Relaxed structures: P63/mmc Ti3SiC2(0001) on Im-3m W(100)

6 cells of Ti3SiC2(0001) on 5 of W(100), with [11-20] along [001]; the film is strained by +3.0% and −0.9% in the plane and −0.7% along its normal. The learned potential PET-MAD placed the film on the substrate, for up to three pairs of terminations. DFT then relaxed up to 6 Å on each side of the interface, with the rest of the substrate held and the rest of the film rigid, and the same atoms of each slab alone.

The interface (24 C, 12 Si, 36 Ti and 40 W atoms), relaxed in r2SCAN+rVV10:
112
Lattice="3.1589 0 0 0 15.7942 0 0 0 40.96" pbc="T T F"
W 1.586 1.579 6.556
W 1.586 4.738 6.556
W 1.586 7.897 6.556
W 1.586 11.056 6.556
W 1.586 14.214 6.556
W 0.002 0.001 7.951
W 0.002 3.159 7.951
W 0.002 6.318 7.951
W 0.002 9.477 7.951
W 0.002 12.636 7.951
W 1.58 1.579 9.601
W 1.58 4.738 9.601
W 1.58 7.897 9.601
W 1.58 11.056 9.601
W 1.58 14.215 9.601
W 0 0 11.145
W 0 3.159 11.145
W 0 6.318 11.145
W 0 9.477 11.145
W 0 12.635 11.145
W 1.58 1.585 12.744
W 1.58 4.736 12.741
W 1.58 7.895 12.741
W 1.58 14.21 12.741
W 1.58 11.052 12.75
W 0.001 0.01 14.271
W 0.001 3.164 14.306
W 0.001 6.31 14.282
W 0.001 9.472 14.312
W 0.001 12.624 14.309
W 1.58 1.643 15.894
W 1.58 4.709 15.894
W 1.58 7.891 15.871
W 1.58 11.012 15.909
W 1.58 14.236 15.863
W 0.001 0.097 17.329
W 0.001 6.294 17.365
W 0.001 12.624 17.442
W 0.001 9.341 17.539
W 0.001 3.217 17.602
Si 1.581 1.534 18.785
Si 1.581 4.942 18.77
Si 1.581 7.589 18.804
Si 1.581 10.79 18.752
Si 1.581 12.988 19.305
Si 0.002 14.693 19.372
Ti 0.002 6.302 20.808
Ti 1.582 3.616 20.926
Ti 1.582 9.019 20.931
Ti 0.002 1.016 20.961
Ti 0.002 11.644 20.98
Ti 1.581 14.226 21.314
C 0.002 2.81 22.031
C 1.582 5.438 22.005
C 0.002 8.083 21.962
C 1.582 10.725 22.107
C 1.581 0.239 22.158
C 0.002 13.306 22.258
Ti 0.002 4.583 23.314
Ti 1.582 7.193 23.306
Ti 0.002 9.828 23.34
Ti 1.582 1.963 23.361
Ti 1.582 12.424 23.426
Ti 0.002 15.136 23.453
C 0.002 1.065 24.644
C 1.582 3.697 24.644
C 0.002 6.33 24.644
C 1.582 8.962 24.644
C 0.002 11.594 24.644
C 1.582 14.227 24.644
Ti 1.581 0.192 25.741
Ti 0.002 2.824 25.741
Ti 1.581 5.456 25.741
Ti 0.002 8.089 25.741
Ti 1.581 10.721 25.741
Ti 0.002 13.354 25.741
Si 1.576 1.967 27.751
Si 3.155 4.599 27.751
Si 1.576 7.231 27.751
Si 3.155 9.864 27.751
Si 1.576 12.496 27.751
Si 3.155 15.129 27.751
Ti 1.574 0.191 29.761
Ti 3.153 2.824 29.761
Ti 1.574 5.456 29.761
Ti 3.153 8.088 29.761
Ti 1.574 10.721 29.761
Ti 3.153 13.353 29.761
C 3.154 1.063 30.848
C 1.575 3.695 30.848
C 3.154 6.328 30.848
C 1.575 8.96 30.848
C 3.154 11.592 30.848
C 1.575 14.225 30.848
Ti 1.573 1.937 32.115
Ti 3.153 4.57 32.115
Ti 1.573 7.202 32.115
Ti 3.153 9.835 32.115
Ti 1.573 12.467 32.115
Ti 3.153 15.099 32.115
C 1.572 0.179 33.429
C 3.152 2.811 33.429
C 1.572 5.444 33.429
C 3.152 8.076 33.429
C 1.572 10.708 33.429
C 3.152 13.341 33.429
Ti 3.151 1.044 34.435
Ti 1.572 3.676 34.435
Ti 3.151 6.309 34.435
Ti 1.572 8.941 34.435
Ti 3.151 11.573 34.435
Ti 1.572 14.206 34.435

The strained slab of P63/mmc Ti3SiC2(0001) alone (24 C, 12 Si and 36 Ti atoms), relaxed in r2SCAN+rVV10:
72
Lattice="3.1589 0 0 0 15.7942 0 0 0 28.8" pbc="T T F"
Si 1.623 5.124 6.648
Si 1.595 7.396 6.704
Si 0.067 13.035 6.652
Si 0.02 15.305 6.702
Si 1.591 1.2 6.819
Si 0.012 9.081 6.819
Ti 1.585 3.691 8.778
Ti 0.008 6.362 8.779
Ti 0.006 11.591 8.776
Ti 1.586 14.26 8.781
Ti 0.008 1.026 8.898
Ti 1.588 8.922 8.895
C 0.005 2.842 9.846
C 1.585 10.74 9.843
C 1.587 5.447 9.897
C 0.008 13.344 9.898
C 1.587 0.172 9.964
C 0.007 8.07 9.963
Ti 1.585 1.948 11.198
Ti 0.006 4.582 11.161
Ti 1.585 7.187 11.191
Ti 0.006 9.845 11.197
Ti 1.586 12.478 11.161
Ti 0.006 15.083 11.193
C 0.005 1.064 12.455
C 1.584 3.696 12.455
C 0.005 6.329 12.455
C 1.584 8.961 12.455
C 0.005 11.594 12.455
C 1.584 14.226 12.455
Ti 1.584 0.191 13.552
Ti 0.005 2.823 13.552
Ti 1.584 5.456 13.552
Ti 0.005 8.088 13.552
Ti 1.584 10.72 13.552
Ti 0.005 13.353 13.552
Si 1.579 1.966 15.563
Si 3.158 4.598 15.563
Si 1.579 7.231 15.563
Si 3.158 9.863 15.563
Si 1.579 12.495 15.563
Si 3.158 15.128 15.563
Ti 1.577 0.19 17.572
Ti 3.156 2.823 17.572
Ti 1.577 5.455 17.572
Ti 3.156 8.087 17.572
Ti 1.577 10.72 17.572
Ti 3.156 13.352 17.572
C 3.157 1.062 18.659
C 1.578 3.694 18.659
C 3.157 6.327 18.659
C 1.578 8.959 18.659
C 3.157 11.591 18.659
C 1.578 14.224 18.659
Ti 1.576 1.937 19.927
Ti 3.155 4.569 19.927
Ti 1.576 7.201 19.927
Ti 3.155 9.834 19.927
Ti 1.576 12.466 19.927
Ti 3.155 15.098 19.927
C 1.575 0.178 21.241
C 3.154 2.81 21.241
C 1.575 5.443 21.241
C 3.154 8.075 21.241
C 1.575 10.708 21.241
C 3.154 13.34 21.241
Ti 3.154 1.043 22.247
Ti 1.574 3.675 22.247
Ti 3.154 6.308 22.247
Ti 1.574 8.94 22.247
Ti 3.154 11.573 22.247
Ti 1.574 14.205 22.247

The interface (24 C, 12 Si, 36 Ti and 40 W atoms), relaxed in r2SCAN+rVV10:
112
Lattice="3.1589 0 0 0 15.7942 0 0 0 43.2" pbc="T T F"
W 1.586 1.579 7.23
W 1.586 4.738 7.23
W 1.586 7.897 7.23
W 1.586 11.056 7.23
W 1.586 14.214 7.23
W 0.002 0.001 8.625
W 0.002 3.159 8.625
W 0.002 6.318 8.625
W 0.002 9.477 8.625
W 0.002 12.636 8.625
W 1.58 1.579 10.276
W 1.58 4.738 10.276
W 1.58 7.897 10.276
W 1.58 11.056 10.276
W 1.58 14.215 10.276
W 0 0 11.819
W 0 3.159 11.819
W 0 6.318 11.819
W 0 9.477 11.819
W 0 12.635 11.819
W 1.579 1.568 13.419
W 1.579 4.733 13.396
W 1.579 7.901 13.397
W 1.58 11.066 13.416
W 1.582 14.215 13.436
W 3.158 6.316 14.94
W 3.158 3.161 14.957
W 0 9.474 14.957
W 0.008 12.642 15.005
W 3.158 15.785 15.007
W 1.55 4.752 16.531
W 1.598 7.873 16.539
W 1.606 1.619 16.584
W 1.572 11.018 16.578
W 1.581 14.21 16.655
W 3.073 0.165 18.077
W 0.032 3.296 18.076
W 0.012 6.292 18.054
W 3.084 9.324 18.059
W 0.131 12.477 18.087
Ti 2.222 7.641 20.248
Ti 2.202 2.228 20.3
Ti 0.797 4.929 20.279
Ti 0.77 10.315 20.322
Ti 2.245 12.886 20.418
Ti 0.749 15.442 20.451
C 0.683 3.163 21.409
C 2.323 5.831 21.396
C 0.686 8.492 21.41
C 2.296 0.541 21.498
C 2.316 11.118 21.466
C 0.694 13.723 21.515
Ti 0.7 1.452 22.73
Ti 2.299 4.072 22.679
Ti 0.709 6.712 22.669
Ti 2.295 9.339 22.698
Ti 0.711 11.966 22.756
Ti 2.288 14.602 22.777
C 2.29 2.327 24.001
C 0.709 4.954 23.983
C 2.293 7.581 23.985
C 0.711 10.208 24
C 2.291 12.847 24.018
C 0.708 15.488 24.02
Ti 2.29 0.558 25.092
Ti 0.71 3.191 25.092
Ti 2.29 5.823 25.092
Ti 0.71 8.456 25.092
Ti 2.29 11.088 25.092
Ti 0.71 13.72 25.092
Si 0.714 1.415 27.101
Si 2.294 4.048 27.101
Si 0.714 6.68 27.101
Si 2.294 9.312 27.101
Si 0.714 11.945 27.101
Si 2.294 14.577 27.101
Ti 2.297 0.559 29.11
Ti 0.718 3.191 29.11
Ti 2.297 5.824 29.11
Ti 0.718 8.456 29.11
Ti 2.297 11.088 29.11
Ti 0.718 13.721 29.11
C 2.297 2.318 30.207
C 0.717 4.95 30.207
C 2.297 7.582 30.207
C 0.717 10.215 30.207
C 2.297 12.847 30.207
C 0.717 15.48 30.207
Ti 0.716 1.444 31.487
Ti 2.295 4.077 31.487
Ti 0.716 6.709 31.487
Ti 2.295 9.341 31.487
Ti 0.716 11.974 31.487
Ti 2.295 14.606 31.487
C 2.296 0.565 32.758
C 0.717 3.197 32.758
C 2.296 5.83 32.758
C 0.717 8.462 32.758
C 2.296 11.095 32.758
C 0.717 13.727 32.758
Ti 2.296 2.325 33.86
Ti 0.717 4.958 33.86
Ti 2.296 7.59 33.86
Ti 0.717 10.223 33.86
Ti 2.296 12.855 33.86
Ti 0.717 15.487 33.86
Si 0.708 1.472 36.008
Si 2.287 4.105 36.008
Si 0.708 6.737 36.008
Si 2.287 9.369 36.008
Si 0.708 12.002 36.008
Si 2.287 14.634 36.008

The strained slab of P63/mmc Ti3SiC2(0001) alone (24 C, 12 Si and 36 Ti atoms), relaxed in r2SCAN+rVV10:
72
Lattice="3.1589 0 0 0 15.7942 0 0 0 28.8" pbc="T T F"
Ti 2.296 2.327 6.59
Ti 0.717 4.96 6.59
Ti 2.296 7.592 6.59
Ti 0.717 10.224 6.59
Ti 2.296 12.857 6.59
Ti 0.717 15.489 6.59
C 2.296 0.559 7.597
C 0.717 3.191 7.597
C 2.296 5.824 7.597
C 0.717 8.456 7.597
C 2.296 11.088 7.597
C 0.717 13.721 7.597
Ti 0.717 1.44 8.932
Ti 2.296 4.073 8.932
Ti 0.717 6.705 8.931
Ti 2.296 9.337 8.932
Ti 0.717 11.97 8.932
Ti 2.296 14.602 8.932
C 2.296 2.317 10.188
C 0.717 4.949 10.188
C 2.296 7.581 10.188
C 0.717 10.214 10.188
C 2.296 12.846 10.188
C 0.717 15.478 10.188
Ti 2.296 0.554 11.279
Ti 0.717 3.187 11.279
Ti 2.296 5.819 11.279
Ti 0.717 8.451 11.279
Ti 2.296 11.084 11.279
Ti 0.717 13.716 11.279
Si 0.721 1.411 13.288
Si 2.3 4.043 13.288
Si 0.721 6.676 13.288
Si 2.3 9.308 13.288
Si 0.721 11.941 13.288
Si 2.3 14.573 13.288
Ti 2.304 0.555 15.296
Ti 0.724 3.187 15.296
Ti 2.304 5.82 15.296
Ti 0.724 8.452 15.296
Ti 2.304 11.085 15.296
Ti 0.724 13.717 15.296
C 2.303 2.314 16.394
C 0.724 4.946 16.394
C 2.303 7.578 16.394
C 0.724 10.211 16.394
C 2.303 12.843 16.394
C 0.724 15.476 16.394
Ti 0.722 1.44 17.674
Ti 2.301 4.073 17.674
Ti 0.722 6.705 17.674
Ti 2.301 9.338 17.674
Ti 0.722 11.97 17.674
Ti 2.301 14.602 17.674
C 2.302 0.561 18.945
C 0.723 3.193 18.945
C 2.302 5.826 18.945
C 0.723 8.458 18.945
C 2.302 11.091 18.945
C 0.723 13.723 18.945
Ti 2.303 2.321 20.047
Ti 0.724 4.954 20.047
Ti 2.303 7.586 20.047
Ti 0.724 10.219 20.047
Ti 2.303 12.851 20.047
Ti 0.724 15.483 20.047
Si 0.714 1.468 22.195
Si 2.294 4.101 22.195
Si 0.714 6.733 22.195
Si 2.294 9.365 22.195
Si 0.714 11.998 22.195
Si 2.294 14.63 22.195
